Relaxed point defects in AgPS (Pbcn)

Each is one defect in a periodic cell, named by the atoms that it adds and removes. Nearby atoms may have rearranged, and its site needn't be the most stable one. Unless it was free, the lattice is the bulk crystal's, which may come from another functional.

One Ag vacancy (Ag31P32S32, charge -1), relaxed in r2SCAN:
95
Lattice="0 -13.305 0 0 -6.6525 -12.1984 12.3206 -6.6525 0" pbc="T T T"
S 10.394 -21.628 -12.113
S 8.08 -18.325 -12.123
S 10.386 -14.989 -12.121
S 8.073 -11.654 -12.128
P 6.14 -22.235 -11.814
P 0.007 -18.931 -11.779
P 6.156 -15.594 -11.806
P 0.016 -12.264 -11.818
Ag 1.763 -15.827 -11.679
Ag 4.363 -12.473 -11.723
Ag 1.798 -9.138 -11.737
Ag 4.358 -19.072 -11.598
Ag 10.562 -22.45 -9.603
Ag 7.982 -19.133 -9.599
Ag 10.535 -15.777 -9.604
Ag 7.973 -12.436 -9.603
P 6.171 -15.593 -9.511
P 0.013 -12.275 -9.53
P 6.136 -8.925 -9.52
P 0.067 -5.551 -9.499
S 4.188 -18.198 -9.155
S 1.904 -15.123 -9.204
S 4.22 -11.681 -9.22
S 1.927 -8.336 -9.231
S 8.084 -21.63 -9.07
S 10.41 -18.272 -9.07
S 8.099 -14.923 -9.078
S 10.421 -11.622 -9.061
P 6.158 -17.693 -8.78
P 0.049 -14.371 -8.778
P 6.145 -11.02 -8.775
P 0.005 -7.662 -8.779
Ag 4.286 -14.206 -8.735
Ag 1.789 -10.815 -8.684
Ag 4.352 -7.398 -8.745
Ag 7.952 -20.809 -6.575
Ag 10.539 -17.471 -6.556
Ag 7.953 -14.148 -6.569
Ag 10.541 -10.81 -6.564
P 6.185 -17.684 -6.487
P 0.008 -14.35 -6.486
P 12.307 -14.344 -6.493
P 6.157 -11.02 -6.483
S 1.897 -4.992 -6.346
S 4.247 -14.954 -6.176
S 1.939 -11.627 -6.176
S 4.241 -8.276 -6.201
S 10.392 -21.621 -6.016
S 8.098 -18.325 -5.996
S 10.379 -14.986 -6.019
S 8.078 -11.652 -6.019
Ag 1.796 -15.862 -5.715
P 6.164 -15.59 -5.719
P 0.01 -12.267 -5.72
Ag 1.795 -9.129 -5.67
P 6.145 -8.927 -5.717
Ag 4.292 -5.746 -5.692
P 0.029 -5.601 -5.748
Ag 4.37 -12.469 -5.633
Ag 7.961 -19.129 -3.49
Ag 10.543 -15.782 -3.52
Ag 7.962 -12.468 -3.506
Ag 10.542 -9.143 -3.531
P 0.013 -5.617 -3.452
P 12.316 -18.916 -3.43
P 6.16 -15.59 -3.429
P 6.152 -8.937 -3.422
S 1.918 -14.991 -3.18
S 4.222 -5.006 -3.152
S 4.222 -11.657 -3.13
S 1.928 -8.351 -3.142
S 10.4 -18.268 -2.951
S 8.093 -14.961 -2.964
S 10.41 -11.629 -2.972
S 8.09 -8.317 -2.967
P 6.151 -17.68 -2.678
P 0.007 -14.351 -2.671
P 6.154 -11.027 -2.668
P 0.015 -7.692 -2.665
Ag 4.349 -14.15 -2.608
Ag 1.779 -10.83 -2.556
Ag 4.353 -7.488 -2.58
Ag 1.788 -4.162 -2.603
Ag 7.951 -14.163 -0.461
Ag 10.538 -10.821 -0.46
Ag 7.951 -7.501 -0.462
Ag 10.547 -17.471 -0.427
P 6.157 -11.032 -0.372
P 0.009 -7.703 -0.373
P 12.317 -7.697 -0.379
P 6.149 -4.372 -0.385
S 4.236 -14.908 -0.083
S 1.936 -11.649 -0.08
S 4.234 -8.313 -0.071
S 1.941 -4.975 -0.098

One P vacancy (Ag32P31S32, charge +1), loosely relaxed in r2SCAN:
95
Lattice="0 -13.305 0 0 -6.6525 -12.1984 12.3206 -6.6525 0" pbc="T T T"
S 8.172 -18.31 -12.167
S 10.432 -14.926 -12.147
S 8.089 -11.632 -12.112
S 10.407 -21.647 -12.018
S 0.258 -18.908 -11.979
P 6.15 -22.245 -11.828
P 6.203 -15.57 -11.834
P 0.03 -12.274 -11.821
Ag 1.896 -15.603 -11.694
Ag 4.379 -12.504 -11.733
Ag 1.784 -9.165 -11.747
Ag 4.639 -19.212 -11.643
Ag 10.592 -15.761 -9.661
Ag 8.001 -19.089 -9.647
P 6.193 -15.57 -9.555
Ag 7.969 -12.466 -9.613
P 0.096 -5.536 -9.623
Ag 10.546 -22.423 -9.501
P 0.02 -12.234 -9.527
P 6.178 -8.926 -9.53
S 4.219 -18.283 -9.288
S 1.982 -8.34 -9.266
S 1.951 -14.946 -9.214
S 4.255 -11.651 -9.247
S 8.103 -21.578 -9.067
S 8.131 -14.957 -9.101
S 10.508 -11.627 -9.144
S 10.432 -18.228 -9.043
P 0.073 -7.656 -8.851
P 6.173 -17.661 -8.822
P 6.176 -11.013 -8.758
P 0.026 -14.31 -8.727
Ag 4.431 -14.121 -8.684
Ag 1.829 -10.82 -8.686
Ag 4.391 -7.465 -8.697
Ag 1.818 -17.41 -8.643
Ag 7.956 -20.779 -6.557
Ag 7.964 -14.151 -6.604
P 6.165 -17.657 -6.529
Ag 10.59 -17.449 -6.519
P 6.178 -11.021 -6.462
Ag 10.525 -10.757 -6.519
P 0.022 -7.657 -6.536
P 0.035 -14.315 -6.441
S 4.265 -14.853 -6.179
S 1.992 -11.593 -6.186
S 4.252 -8.293 -6.202
S 1.949 -4.955 -6.202
S 8.087 -18.279 -6.056
S 10.419 -14.945 -6.066
S 10.412 -21.574 -5.997
S 8.108 -11.665 -6.03
P 6.163 -15.565 -5.748
P 0.081 -12.22 -5.675
P 6.17 -8.924 -5.719
Ag 4.398 -5.807 -5.67
P 0.016 -5.592 -5.747
Ag 1.846 -15.769 -5.644
Ag 1.792 -9.096 -5.645
Ag 4.377 -12.372 -5.43
Ag 7.903 -19.182 -3.588
Ag 10.502 -15.848 -3.565
P 6.166 -15.601 -3.451
Ag 7.907 -12.476 -3.533
Ag 10.532 -9.188 -3.517
P 0.024 -5.657 -3.451
P 0.058 -12.288 -3.372
P 6.146 -8.943 -3.435
S 4.233 -5.029 -3.163
S 1.957 -15.049 -3.116
S 1.878 -8.554 -3.076
S 10.407 -18.376 -3.034
S 8.096 -14.969 -2.978
S 10.423 -11.68 -2.971
S 8.09 -8.339 -2.971
S 4.111 -11.587 -2.94
P 6.16 -17.692 -2.689
P 0.031 -14.398 -2.697
P 12.308 -14.424 -2.693
Ag 4.384 -14.11 -2.679
P 6.111 -11.029 -2.658
Ag 4.265 -7.53 -2.707
Ag 1.802 -4.225 -2.58
Ag 1.648 -10.889 -1.882
Ag 10.401 -17.287 -0.777
Ag 7.959 -14.162 -0.473
Ag 10.607 -10.763 -0.506
Ag 7.983 -7.463 -0.501
P 12.301 -14.375 -0.386
P 6.255 -11.005 -0.396
P 6.162 -4.383 -0.392
P 0.03 -1.019 -0.419
S 4.273 -8.34 -0.152
S 4.234 -14.934 -0.117
S 1.96 -4.998 -0.081

One P vacancy (Ag32P31S32, charge -1), loosely relaxed in r2SCAN:
95
Lattice="0 -13.305 0 0 -6.6525 -12.1984 12.3206 -6.6525 0" pbc="T T T"
S 8.045 -11.665 -12.154
S 8.145 -18.317 -12.143
Ag 4.273 -18.985 -11.956
S 10.511 -14.814 -12.032
S 10.457 -21.429 -11.933
Ag 1.579 -16.155 -11.851
P 6.132 -22.255 -11.821
P 6.162 -15.584 -11.814
Ag 4.321 -12.505 -11.823
P 0.076 -12.225 -11.799
Ag 1.741 -9 -11.665
P 12.313 -12.598 -9.848
Ag 10.595 -15.887 -9.747
Ag 7.986 -19.172 -9.64
Ag 7.966 -12.57 -9.632
Ag 10.552 -22.61 -9.517
P 6.164 -15.634 -9.532
P 0.037 -12.348 -9.502
P 6.168 -8.988 -9.523
S 4.229 -18.369 -9.307
S 1.868 -15.174 -9.298
S 10.442 -11.813 -9.293
S 4.259 -11.748 -9.252
S 8.113 -21.674 -9.073
S 1.967 -8.52 -9.077
S 10.439 -18.336 -9.04
S 8.101 -15.051 -9.046
Ag 1.664 -17.719 -8.855
P 6.149 -17.736 -8.823
P 6.178 -11.089 -8.788
P 0.012 -14.445 -8.728
Ag 4.278 -14.266 -8.745
P 0.031 -7.838 -8.717
Ag 4.368 -7.522 -8.687
Ag 1.836 -10.997 -8.586
Ag 10.533 -10.836 -6.84
Ag 10.567 -17.472 -6.558
Ag 7.934 -14.173 -6.584
Ag 8.03 -20.85 -6.549
P 6.144 -17.702 -6.522
P 12.312 -14.359 -6.457
P 6.198 -11.049 -6.487
P 0.043 -14.387 -6.405
S 1.875 -4.923 -6.293
S 4.2 -14.965 -6.186
S 4.267 -8.316 -6.157
S 8.074 -18.33 -6.074
S 1.961 -11.677 -6.084
S 8.129 -11.681 -6.058
S 10.37 -14.987 -6.004
S 10.447 -21.728 -5.947
P 12.288 -12.247 -5.766
P 6.125 -15.6 -5.741
P 0.009 -12.282 -5.663
Ag 1.796 -9.172 -5.663
P 6.193 -8.946 -5.709
Ag 4.297 -5.8 -5.721
Ag 4.426 -12.498 -5.571
Ag 1.807 -15.819 -5.389
Ag 7.903 -19.077 -3.568
Ag 10.573 -15.733 -3.536
Ag 8.079 -12.39 -3.497
P 0.019 -5.526 -3.451
P 12.305 -18.812 -3.386
P 6.113 -15.55 -3.444
P 6.204 -8.898 -3.405
Ag 10.625 -8.93 -3.384
S 4.272 -11.543 -3.154
S 1.919 -8.296 -3.156
S 4.191 -4.999 -3.187
S 10.342 -18.235 -2.97
S 1.9 -14.852 -2.953
S 8.057 -14.924 -2.991
S 10.466 -11.474 -2.915
S 8.112 -8.222 -2.931
P 6.11 -17.647 -2.702
P 6.218 -10.988 -2.685
P 0.015 -7.624 -2.664
Ag 4.367 -14.023 -2.585
Ag 1.804 -4.074 -2.617
Ag 4.359 -7.489 -2.529
P 0.022 -14.126 -2.381
Ag 1.705 -10.699 -2.366
Ag 9.882 -16.83 -0.917
Ag 7.944 -14.178 -0.462
P 6.219 -11.016 -0.398
P 0.071 -7.653 -0.371
P 6.126 -4.377 -0.407
Ag 10.604 -10.662 -0.307
Ag 8.084 -7.574 -0.304
S 1.825 -11.923 -0.228
S 4.242 -14.921 -0.078
S 1.96 -4.826 -0.06
S 4.209 -8.368 -0.049
P 0.215 -0.504 -0.02

One P vacancy (Ag32P31S32, charge -3), relaxed in r2SCAN:
95
Lattice="0 -13.305 0 0 -6.6525 -12.1984 12.3206 -6.6525 0" pbc="T T T"
S 10.368 -15.096 -12.174
S 8.088 -11.701 -12.151
S 1.95 -11.44 -12.184
S 8.137 -18.297 -12.145
S 10.488 -21.548 -11.963
Ag 4.279 -18.966 -11.97
P 6.153 -22.241 -11.81
Ag 1.676 -16.149 -11.818
P 6.158 -15.579 -11.811
Ag 4.327 -12.462 -11.785
P 0.077 -12.269 -11.795
Ag 1.413 -8.898 -11.838
Ag 10.595 -15.719 -9.697
P 12.242 -12.353 -9.71
Ag 7.98 -19.096 -9.639
Ag 8.038 -12.458 -9.569
Ag 10.555 -22.523 -9.475
P 6.16 -15.589 -9.515
P 0.008 -12.275 -9.504
P 6.164 -8.933 -9.517
S 4.228 -18.298 -9.266
S 1.915 -14.996 -9.271
S 4.243 -11.647 -9.235
S 1.878 -8.384 -9.247
S 8.099 -21.591 -9.065
S 10.414 -18.247 -9.076
S 8.089 -14.974 -9.033
Ag 1.671 -17.532 -8.89
S 10.364 -11.643 -8.942
P 6.148 -17.685 -8.788
P 6.184 -11.036 -8.788
Ag 4.283 -7.496 -8.794
P 0.016 -14.361 -8.744
P 12.312 -14.272 -8.73
Ag 4.329 -14.147 -8.723
Ag 1.778 -10.82 -8.624
Ag 10.596 -17.474 -6.586
Ag 7.985 -20.838 -6.536
P 6.182 -17.682 -6.491
P 0.014 -14.367 -6.459
Ag 7.99 -14.165 -6.53
P 6.177 -11.038 -6.494
Ag 10.613 -10.834 -6.536
P 0.04 -7.706 -6.443
S 4.252 -14.974 -6.191
S 1.971 -11.685 -6.166
S 4.254 -8.287 -6.201
S 1.951 -4.988 -6.246
S 10.411 -21.655 -5.968
S 8.105 -18.325 -6.047
S 10.415 -14.999 -5.982
S 8.094 -11.655 -6.009
P 6.166 -15.597 -5.702
P 0.026 -12.29 -5.694
Ag 1.83 -9.193 -5.698
P 6.158 -8.949 -5.721
Ag 4.352 -5.783 -5.656
P 0.062 -5.633 -5.675
Ag 1.784 -15.835 -5.588
Ag 4.402 -12.492 -5.627
Ag 7.925 -19.133 -3.542
Ag 10.609 -15.785 -3.529
Ag 8.002 -12.507 -3.508
P 6.129 -15.583 -3.4
P 0.026 -12.284 -3.431
Ag 10.587 -9.128 -3.415
P 6.183 -8.948 -3.421
P 0.053 -5.62 -3.386
S 1.941 -14.979 -3.157
S 4.282 -11.63 -3.176
S 1.947 -8.376 -3.15
S 4.217 -5.045 -3.123
S 10.384 -18.309 -3.044
S 10.432 -11.654 -2.97
S 8.1 -8.293 -2.969
S 8.085 -14.998 -2.937
P 6.139 -17.684 -2.671
P 6.204 -11.034 -2.686
P 0.061 -7.7 -2.62
P 0.018 -14.326 -2.529
Ag 4.312 -14.117 -2.524
Ag 4.358 -7.552 -2.523
Ag 1.788 -4.119 -2.524
Ag 1.715 -10.809 -2.361
Ag 10.065 -17.005 -0.931
Ag 10.642 -10.837 -0.473
Ag 7.989 -14.154 -0.403
P 6.198 -11.034 -0.385
P 12.16 -7.152 -0.387
P 6.173 -4.386 -0.376
P 0.121 -7.721 -0.323
Ag 8.06 -7.601 -0.338
S 1.93 -11.853 -0.149
S 4.24 -14.955 -0.021
S 4.212 -8.324 -0.017

One P vacancy (Ag32P31S32, charge -2, atomic moments summing to 0.6 μB), loosely relaxed in r2SCAN:
95
Lattice="0 -13.305 0 0 -6.6525 -12.1984 12.3206 -6.6525 0" pbc="T T T"
S 8.141 -18.312 -12.144
S 10.442 -14.933 -12.116
S 8.056 -11.674 -12.148
Ag 4.271 -18.971 -11.989
S 10.467 -21.463 -11.936
Ag 1.608 -16.164 -11.865
P 6.129 -22.25 -11.814
P 6.155 -15.584 -11.809
Ag 4.314 -12.488 -11.837
P 0.075 -12.244 -11.793
Ag 1.582 -8.941 -11.751
Ag 10.619 -15.834 -9.756
P 12.277 -12.496 -9.757
Ag 7.981 -19.146 -9.642
Ag 7.992 -12.554 -9.602
Ag 10.546 -22.586 -9.485
P 6.158 -15.627 -9.523
P 0.024 -12.327 -9.499
P 6.16 -8.977 -9.52
S 4.223 -18.36 -9.295
S 1.877 -15.124 -9.289
S 4.251 -11.725 -9.255
S 1.918 -8.472 -9.151
S 8.101 -21.647 -9.077
S 10.429 -18.309 -9.05
S 10.396 -11.748 -9.121
S 8.095 -15.045 -9.04
Ag 1.669 -17.66 -8.837
P 6.139 -17.727 -8.811
P 6.177 -11.082 -8.795
P 0.007 -14.421 -8.737
Ag 4.282 -14.236 -8.742
P 0.007 -7.751 -8.704
Ag 4.32 -7.535 -8.724
Ag 1.82 -10.938 -8.61
Ag 10.577 -10.831 -6.715
Ag 8.017 -20.863 -6.554
Ag 10.571 -17.476 -6.565
Ag 7.963 -14.179 -6.57
P 6.16 -17.702 -6.508
P 6.185 -11.054 -6.494
P 0.027 -14.382 -6.429
P 0.013 -7.721 -6.432
S 1.912 -4.96 -6.253
S 4.224 -14.982 -6.192
S 4.258 -8.314 -6.169
S 8.086 -18.344 -6.069
S 1.967 -11.686 -6.124
S 10.387 -15.001 -5.98
S 8.111 -11.679 -6.046
S 10.432 -21.703 -5.942
P 6.146 -15.605 -5.726
P 0.013 -12.286 -5.68
P 6.179 -8.955 -5.716
Ag 4.327 -5.807 -5.689
P 0.007 -5.616 -5.717
Ag 4.413 -12.51 -5.603
Ag 1.812 -9.196 -5.647
Ag 1.791 -15.831 -5.476
Ag 7.918 -19.085 -3.554
Ag 10.591 -15.743 -3.513
Ag 8.061 -12.422 -3.506
P 6.124 -15.552 -3.425
P 0.012 -12.187 -3.413
Ag 10.619 -8.982 -3.364
P 6.201 -8.91 -3.412
P 0.028 -5.551 -3.416
S 4.291 -11.572 -3.179
S 1.941 -8.28 -3.151
S 4.206 -5 -3.165
S 1.934 -14.885 -3.063
S 10.368 -18.256 -2.987
S 8.072 -14.939 -2.97
S 10.449 -11.524 -2.934
S 8.107 -8.236 -2.944
P 6.127 -17.65 -2.691
P 6.222 -10.998 -2.689
Ag 4.35 -14.051 -2.552
P 0.035 -7.639 -2.64
Ag 1.798 -4.075 -2.571
Ag 4.383 -7.488 -2.509
P 0.043 -14.182 -2.446
Ag 1.735 -10.705 -2.41
Ag 9.94 -16.887 -0.91
Ag 7.952 -14.173 -0.44
P 6.213 -11.022 -0.396
Ag 10.631 -10.724 -0.358
P 6.142 -4.377 -0.399
S 1.881 -11.889 -0.252
P 0.09 -7.677 -0.348
Ag 8.069 -7.586 -0.293
P 0.076 -0.466 -0.204
S 4.229 -14.936 -0.05
S 4.202 -8.357 -0.037
S 1.953 -4.804 -0.026

One S vacancy (Ag32P32S31, charge -2), loosely relaxed in r2SCAN:
95
Lattice="0 -13.305 0 0 -6.6525 -12.1984 12.3206 -6.6525 0" pbc="T T T"
S 8.131 -18.342 -12.134
S 10.417 -14.861 -12.101
S 8.029 -11.486 -12.142
P 12.265 -18.851 -11.86
P 6.043 -22.218 -11.835
Ag 1.602 -16.212 -11.845
P 6.198 -15.566 -11.814
Ag 4.308 -12.555 -11.804
Ag 1.752 -9.19 -11.679
Ag 4.456 -19.104 -11.629
P 0.675 -18.978 -11.642
Ag 10.452 -22.668 -9.834
Ag 10.552 -15.802 -9.653
Ag 7.889 -12.501 -9.72
Ag 7.984 -19.153 -9.584
P 12.274 -19.006 -9.598
P 6.163 -15.608 -9.525
S 1.882 -15.096 -9.51
P 6.101 -8.958 -9.535
P 0.068 -5.694 -9.542
S 4.178 -11.7 -9.254
S 4.188 -18.301 -9.215
S 10.387 -11.805 -9.163
S 8.052 -21.667 -9.125
S 8.09 -14.972 -9.058
S 1.925 -8.529 -9.13
P 12.246 -21.168 -9.03
S 10.396 -18.296 -9.036
P 6.154 -17.705 -8.781
Ag 4.267 -14.214 -8.795
P 6.099 -11.057 -8.777
P 0.037 -7.754 -8.719
Ag 4.286 -7.508 -8.701
Ag 1.694 -17.436 -8.538
Ag 1.695 -11.028 -8.512
P 0.006 -14.301 -6.734
Ag 10.55 -10.891 -6.742
Ag 8.024 -20.843 -6.583
Ag 7.958 -14.169 -6.552
P 6.167 -17.701 -6.485
Ag 10.634 -17.524 -6.453
P 6.128 -11.046 -6.461
P 0.007 -7.74 -6.427
S 10.425 -21.741 -6.21
S 4.219 -14.923 -6.219
S 8.061 -11.678 -6.05
S 4.228 -8.328 -6.149
S 1.936 -5.008 -6.113
S 8.09 -18.324 -6.015
S 10.378 -15.013 -6.009
S 1.858 -11.69 -6.037
Ag 1.726 -15.776 -5.852
P 6.127 -15.587 -5.749
P 12.301 -12.28 -5.726
P 6.166 -8.934 -5.721
Ag 4.385 -5.848 -5.659
P 12.238 -19.089 -5.529
Ag 4.286 -12.426 -5.518
Ag 1.747 -9.236 -5.542
Ag 10.597 -8.854 -3.646
Ag 10.551 -15.813 -3.531
P 6.115 -15.55 -3.454
Ag 7.986 -12.414 -3.499
Ag 8.061 -19.015 -3.419
P 12.269 -12.171 -3.444
P 6.19 -8.893 -3.414
S 1.889 -14.927 -3.233
P 0.082 -12.031 -3.155
S 1.939 -8.146 -3.16
S 4.215 -4.985 -3.169
S 8.049 -14.921 -3.011
S 4.187 -11.559 -3.009
S 10.377 -11.418 -3.03
S 8.11 -8.246 -2.933
P 6.132 -17.638 -2.683
P 12.303 -14.269 -2.687
Ag 4.282 -14.098 -2.698
P 6.159 -10.989 -2.657
S 10.436 -18.186 -2.604
P 0.052 -14.167 -2.59
Ag 1.77 -4.087 -2.611
Ag 4.401 -7.447 -2.495
Ag 1.767 -10.571 -2.254
Ag 7.874 -14.192 -0.5
Ag 10.515 -10.682 -0.48
P 12.274 -14.3 -0.417
P 6.222 -11 -0.373
Ag 7.984 -7.365 -0.369
P 6.068 -4.358 -0.388
Ag 11.327 -17.391 -0.281
P 0.075 -0.979 -0.329
S 10.337 -15.019 -0.095
S 4.137 -14.868 -0.097
S 4.226 -8.425 -0.059
S 1.902 -4.979 -0.127

One S vacancy (Ag32P32S31, charge -4), loosely relaxed in r2SCAN:
95
Lattice="0 -13.305 0 0 -6.6525 -12.1984 12.3206 -6.6525 0" pbc="T T T"
S 10.465 -14.908 -12.1
Ag 1.469 -16.29 -11.925
P 6.194 -15.704 -11.881
S 8.05 -11.714 -11.891
P 6.057 -22.482 -11.781
P 12.24 -18.93 -11.849
Ag 1.813 -9.235 -11.779
P 0.647 -18.971 -11.658
Ag 4.538 -19.318 -11.597
Ag 4.185 -12.833 -11.589
Ag 10.332 -22.729 -9.775
Ag 10.666 -15.897 -9.674
Ag 8.021 -19.163 -9.612
P 12.242 -19.108 -9.586
P 6.205 -15.662 -9.627
S 1.839 -15.154 -9.621
Ag 7.792 -12.527 -9.482
P 6.067 -8.984 -9.501
P 0.138 -5.687 -9.542
S 4.219 -18.343 -9.256
S 8.163 -15.062 -9.27
S 1.952 -8.601 -9.152
S 8.02 -21.672 -9.081
S 10.442 -11.89 -9.115
S 4.081 -11.669 -9.059
P 12.207 -21.271 -9.045
S 10.403 -18.34 -8.97
Ag 4.294 -14.224 -8.964
P 6.188 -17.731 -8.816
P 0.099 -7.759 -8.752
P 6.018 -11.044 -8.663
Ag 4.273 -7.536 -8.685
Ag 1.782 -17.443 -8.51
Ag 1.579 -11.094 -8.415
Ag 8.021 -13.867 -6.856
P 0.036 -14.184 -6.802
Ag 10.636 -10.772 -6.785
Ag 8.033 -20.741 -6.557
P 6.182 -17.493 -6.542
S 4.17 -14.81 -6.454
P 0.025 -7.663 -6.461
P 6.091 -10.941 -6.388
S 10.452 -21.648 -6.238
Ag 10.582 -17.438 -6.246
P 6.168 -15.298 -6.063
S 10.377 -14.877 -6.103
S 4.239 -8.053 -6.061
S 1.98 -4.93 -6.07
S 8.053 -18.222 -5.972
S 8.075 -11.45 -6.03
S 1.836 -11.558 -5.916
Ag 1.718 -15.668 -5.836
P 6.134 -8.812 -5.687
P 0.018 -5.55 -5.733
Ag 4.271 -12.42 -5.513
Ag 1.804 -9.091 -5.543
P 12.232 -18.993 -5.362
Ag 4.506 -5.535 -5.372
P 6.093 -15.64 -3.825
Ag 10.669 -8.807 -3.717
Ag 10.432 -15.793 -3.578
Ag 7.985 -12.361 -3.563
P 12.279 -12.125 -3.434
P 6.19 -8.867 -3.382
Ag 7.892 -18.978 -3.255
S 8.018 -14.838 -3.319
S 1.919 -14.89 -3.21
P 0.062 -11.956 -3.098
S 10.394 -11.341 -3.052
S 1.923 -8.053 -3.116
S 4.188 -11.578 -2.976
S 8.145 -8.251 -3.002
Ag 4.423 -14.139 -2.892
S 4.287 -4.95 -2.908
P 12.245 -14.249 -2.733
P 6.164 -10.991 -2.665
P 0.079 -14.118 -2.592
Ag 1.858 -4.089 -2.594
S 10.413 -18.153 -2.55
Ag 1.866 -10.504 -2.441
Ag 4.495 -7.369 -2.381
P 6.211 -17.464 -2.321
Ag 7.772 -14.58 -0.804
P 12.19 -14.356 -0.468
Ag 7.966 -7.484 -0.496
P 6.248 -11.149 -0.394
Ag 10.46 -10.755 -0.426
P 0.11 -0.996 -0.335
S 4.206 -15.034 -0.167
Ag 11.12 -17.472 -0.148
S 10.262 -15.038 -0.085
S 4.188 -8.666 -0.117
S 1.882 -5.071 -0.081
P 6.033 -4.7 -0.099
S 8.127 -11.942 -0.024

One S vacancy (Ag32P32S31, charge -1, atomic moments summing to 0.5 μB), loosely relaxed in r2SCAN:
95
Lattice="0 -13.305 0 0 -6.6525 -12.1984 12.3206 -6.6525 0" pbc="T T T"
S 10.422 -21.761 -12.183
S 8.06 -11.494 -12.182
S 8.086 -18.373 -12.149
S 10.37 -14.896 -12.132
Ag 1.736 -16.124 -11.877
P 6.078 -22.214 -11.826
P 12.267 -18.885 -11.828
P 6.164 -15.584 -11.809
Ag 4.345 -12.552 -11.79
P 0.704 -19.045 -11.734
Ag 1.758 -9.235 -11.687
Ag 4.33 -19.086 -11.644
Ag 10.514 -22.506 -9.665
Ag 10.535 -15.732 -9.67
Ag 7.932 -12.441 -9.746
Ag 7.964 -19.119 -9.606
P 0.097 -5.636 -9.627
P 12.269 -18.902 -9.548
P 6.154 -15.58 -9.523
P 6.12 -8.932 -9.529
S 1.849 -14.986 -9.412
S 4.21 -11.689 -9.256
S 4.181 -18.255 -9.216
S 10.427 -11.705 -9.237
S 1.933 -8.418 -9.183
S 8.065 -21.623 -9.088
S 8.073 -14.919 -9.066
S 10.37 -18.221 -9.044
P 12.268 -21.013 -8.833
P 6.151 -17.672 -8.78
P 6.128 -11.031 -8.781
P 0.028 -7.685 -8.775
Ag 4.286 -14.189 -8.729
Ag 4.313 -7.459 -8.724
Ag 1.71 -17.392 -8.63
Ag 1.764 -10.895 -8.635
Ag 10.529 -10.872 -6.781
Ag 7.974 -20.822 -6.571
Ag 7.943 -14.144 -6.552
P 12.297 -20.992 -6.53
P 6.151 -17.682 -6.482
Ag 10.542 -17.468 -6.498
P 6.141 -11.029 -6.473
P 0.005 -7.699 -6.48
S 4.22 -14.903 -6.189
S 4.227 -8.3 -6.174
S 1.916 -4.979 -6.175
S 10.392 -21.707 -6.054
S 1.901 -11.671 -6.144
S 8.068 -18.319 -6.003
S 10.383 -14.971 -6.027
S 8.072 -11.65 -6.037
Ag 1.77 -15.782 -5.719
P 6.13 -15.575 -5.73
P 12.296 -12.262 -5.741
P 6.147 -8.929 -5.708
P 12.286 -18.95 -5.65
Ag 1.775 -9.186 -5.64
Ag 4.36 -5.817 -5.637
Ag 4.342 -12.413 -5.499
Ag 10.533 -15.831 -3.549
Ag 7.939 -12.457 -3.51
Ag 10.532 -9.035 -3.508
Ag 8.018 -19.072 -3.426
P 6.131 -15.574 -3.435
P 12.277 -12.228 -3.444
P 6.148 -8.925 -3.405
P 0.058 -12.219 -3.302
S 1.921 -14.998 -3.173
S 1.903 -8.261 -3.18
S 4.208 -5.019 -3.137
S 8.072 -14.957 -2.993
S 4.143 -11.601 -3.011
S 10.366 -11.549 -2.99
S 8.066 -8.283 -2.912
S 10.454 -18.261 -2.763
P 6.128 -17.662 -2.672
P 12.294 -14.322 -2.686
P 6.119 -11.023 -2.652
P 0.035 -14.322 -2.605
Ag 4.321 -14.12 -2.632
Ag 1.768 -4.165 -2.582
Ag 4.33 -7.504 -2.515
Ag 1.711 -10.701 -2.259
Ag 11.468 -17.408 -0.456
Ag 7.981 -14.253 -0.469
Ag 10.505 -10.724 -0.465
P 6.175 -11.031 -0.37
P -0.001 -7.681 -0.391
Ag 7.916 -7.371 -0.373
P 6.095 -4.362 -0.382
P 0.038 -1.058 -0.341
S 4.159 -14.896 -0.081
S 1.905 -5.03 -0.1
S 4.191 -8.417 -0.04
